Relaxed crystal structures

Bi10Mo3O24 (C2), relaxed in HSE06:
{"group": "C2", "cell": {"a": 23.861, "b": 5.695, "c": 8.808, "beta": 96.27}, "sites": [["Bi", "4c", 0.0363, 0, 0.3263], ["Bi", "4c", 0.0759, 0.5041, 0.5863], ["Bi", "4c", 0.1478, 0.458, 0.2386], ["Bi", "4c", 0.1922, 0.9021, 0.542], ["Bi", "4c", 0.24, 0.4629, 0.8059], ["Mo", "2a", 0, 0.5052, 0], ["Mo", "4c", 0.1269, 0.9514, 0.9251], ["O", "2b", 0, 0.1965, 0.5], ["O", "2b", 0, 0.7116, 0.5], ["O", "4c", 0.0143, 0.3339, 0.8434], ["O", "4c", 0.0585, 0.6819, 0.065], ["O", "4c", 0.0741, 0.8716, 0.7793], ["O", "4c", 0.0999, 0.2799, 0.3969], ["O", "4c", 0.1123, 0.1295, 0.0834], ["O", "4c", 0.1073, 0.7722, 0.4359], ["O", "4c", 0.1707, 0.7139, 0.9875], ["O", "4c", 0.1723, 0.1272, 0.8292], ["O", "4c", 0.1768, 0.5642, 0.6387], ["O", "4c", 0.221, 0.7404, 0.3477], ["O", "4c", 0.2212, 0.2495, 0.3041]]}

Bi2ZrO4S (P4/mmm), relaxed in HSE06:
{"group": "P4/mmm", "cell": {"a": 3.709, "c": 8.601}, "sites": [["Zr", "1a", 0, 0, 0], ["Bi", "2h", 0.5, 0.5, 0.2975], ["O", "4i", 0, 0.5, 0.1447], ["S", "1b", 0, 0, 0.5]]}

YBi2O4I (P4/mmm), relaxed in HSE06:
{"group": "P4/mmm", "cell": {"a": 3.896, "c": 9.673}, "sites": [["Y", "1a", 0, 0, 0], ["Bi", "2h", 0.5, 0.5, 0.2539], ["O", "4i", 0, 0.5, 0.142], ["I", "1b", 0, 0, 0.5]]}

Bi4O4SeCl2 (I4/mmm), relaxed in HSE06:
{"group": "I4/mmm", "cell": {"a": 3.871, "c": 28.271}, "sites": [["Se", "2a", 0, 0, 0], ["Bi", "4e", 0, 0, 0.4361], ["Bi", "4e", 0, 0, 0.1526], ["O", "8g", 0, 0.5, 0.1082], ["Cl", "4e", 0, 0, 0.2987]]}

BiOI (P4/nmm), relaxed in r2SCAN:
{"group": "P4/nmm", "origin": 2, "cell": {"a": 4.005, "c": 9.616}, "sites": [["Bi", "2c", 0.25, 0.25, 0.1267], ["O", "2a", 0.75, 0.25, 0], ["I", "2c", 0.25, 0.25, 0.6795]]}

Bi4O4TeCl2 (I4/mmm), relaxed in r2SCAN:
{"group": "I4/mmm", "cell": {"a": 3.942, "c": 27.758}, "sites": [["Te", "2a", 0, 0, 0], ["Bi", "4e", 0, 0, 0.4286], ["Bi", "4e", 0, 0, 0.1609], ["O", "8g", 0, 0.5, 0.1162], ["Cl", "4e", 0, 0, 0.291]]}

Bi6O6TeCl4 (I4/mmm), relaxed in HSE06:
{"group": "I4/mmm", "cell": {"a": 3.903, "c": 44.058}, "sites": [["Te", "2a", 0, 0, 0], ["Bi", "4e", 0, 0, 0.455], ["Bi", "4e", 0, 0, 0.1015], ["Bi", "4e", 0, 0, 0.2782], ["O", "8g", 0, 0.5, 0.0733], ["O", "4d", 0, 0.5, 0.25], ["Cl", "4e", 0, 0, 0.3676], ["Cl", "4e", 0, 0, 0.191]]}

Bi6O6TeBr4 (I4/mmm), relaxed in HSE06:
{"group": "I4/mmm", "cell": {"a": 3.925, "c": 49.293}, "sites": [["Te", "2a", 0, 0, 0], ["Bi", "4e", 0, 0, 0.4599], ["Bi", "4e", 0, 0, 0.0903], ["Bi", "4e", 0, 0, 0.2751], ["O", "8g", 0, 0.5, 0.0652], ["O", "4d", 0, 0.5, 0.25], ["Br", "4e", 0, 0, 0.3775], ["Br", "4e", 0, 0, 0.1928]]}

Bi2Th2O6Se (I4/mmm), relaxed in HSE06:
{"group": "I4/mmm", "cell": {"a": 3.926, "c": 23.41}, "sites": [["Se", "2a", 0, 0, 0], ["Bi", "4e", 0, 0, 0.4223], ["Th", "4e", 0, 0, 0.1902], ["O", "8g", 0, 0.5, 0.1308], ["O", "4d", 0, 0.5, 0.25]]}

Bi2Th2O6Se (Pnnm), relaxed in HSE06:
{"group": "Pnnm", "cell": {"a": 3.955, "b": 23.428, "c": 3.927}, "sites": [["Se", "2a", 0, 0, 0], ["Bi", "4g", 0.0999, 0.422, 0], ["Th", "4g", 0.0719, 0.1904, 0], ["O", "4g", 0.5686, 0.1315, 0], ["O", "4g", 0.5587, 0.369, 0], ["O", "4g", 0.574, 0.2502, 0]]}

Bi6O6TeBr4 (Amm2), relaxed in HSE06:
{"group": "Amm2", "cell": {"a": 5.547, "b": 5.552, "c": 49.956}, "sites": [["Te", "2a", 0, 0, -0.0041], ["Br", "2b", 0.5, 0, 0.494], ["Bi", "2b", 0.5, 0, 0.0432], ["Bi", "2a", 0, 0, 0.5418], ["O", "8f", 0.2486, 0.2547, 0.0637], ["Bi", "2a", 0, 0, 0.0926], ["Bi", "2b", 0.5, 0, 0.5925], ["Te", "2b", 0.5, 0, 0.1246], ["Br", "2a", 0, 0, 0.6207], ["Br", "2a", 0, 0, 0.1952], ["Br", "2b", 0.5, 0, 0.6952], ["Bi", "2b", 0.5, 0, 0.2267], ["Bi", "2a", 0, 0, 0.7268], ["O", "8f", 0.25, 0.25, 0.2516], ["Bi", "2a", 0, 0, 0.2762], ["Bi", "2b", 0.5, 0, 0.7762], ["Br", "2b", 0.5, 0, 0.3082], ["Br", "2a", 0, 0, 0.8082], ["Br", "2b", 0.5, 0, 0.877], ["Br", "2a", 0, 0, 0.377], ["Bi", "2a", 0, 0, 0.9089], ["Bi", "2b", 0.5, 0, 0.4083], ["O", "8f", 0.2522, 0.2521, 0.9335], ["Bi", "2b", 0.5, 0, 0.9581], ["Bi", "2a", 0, 0, 0.4581]]}

Bi6O6TeBr4 (R-3m), relaxed in HSE06:
{"group": "R-3m", "cell": {"a": 4.023, "c": 86.543}, "sites": [["Te", "3a", 0, 0, 0], ["Bi", "6c", 0, 0, 0.3588], ["Bi", "6c", 0, 0, 0.7261], ["Bi", "6c", 0, 0, 0.1497], ["O", "6c", 0, 0, 0.6998], ["O", "6c", 0, 0, 0.3852], ["O", "6c", 0, 0, 0.824], ["Br", "6c", 0, 0, 0.0819], ["Br", "6c", 0, 0, 0.4606]]}
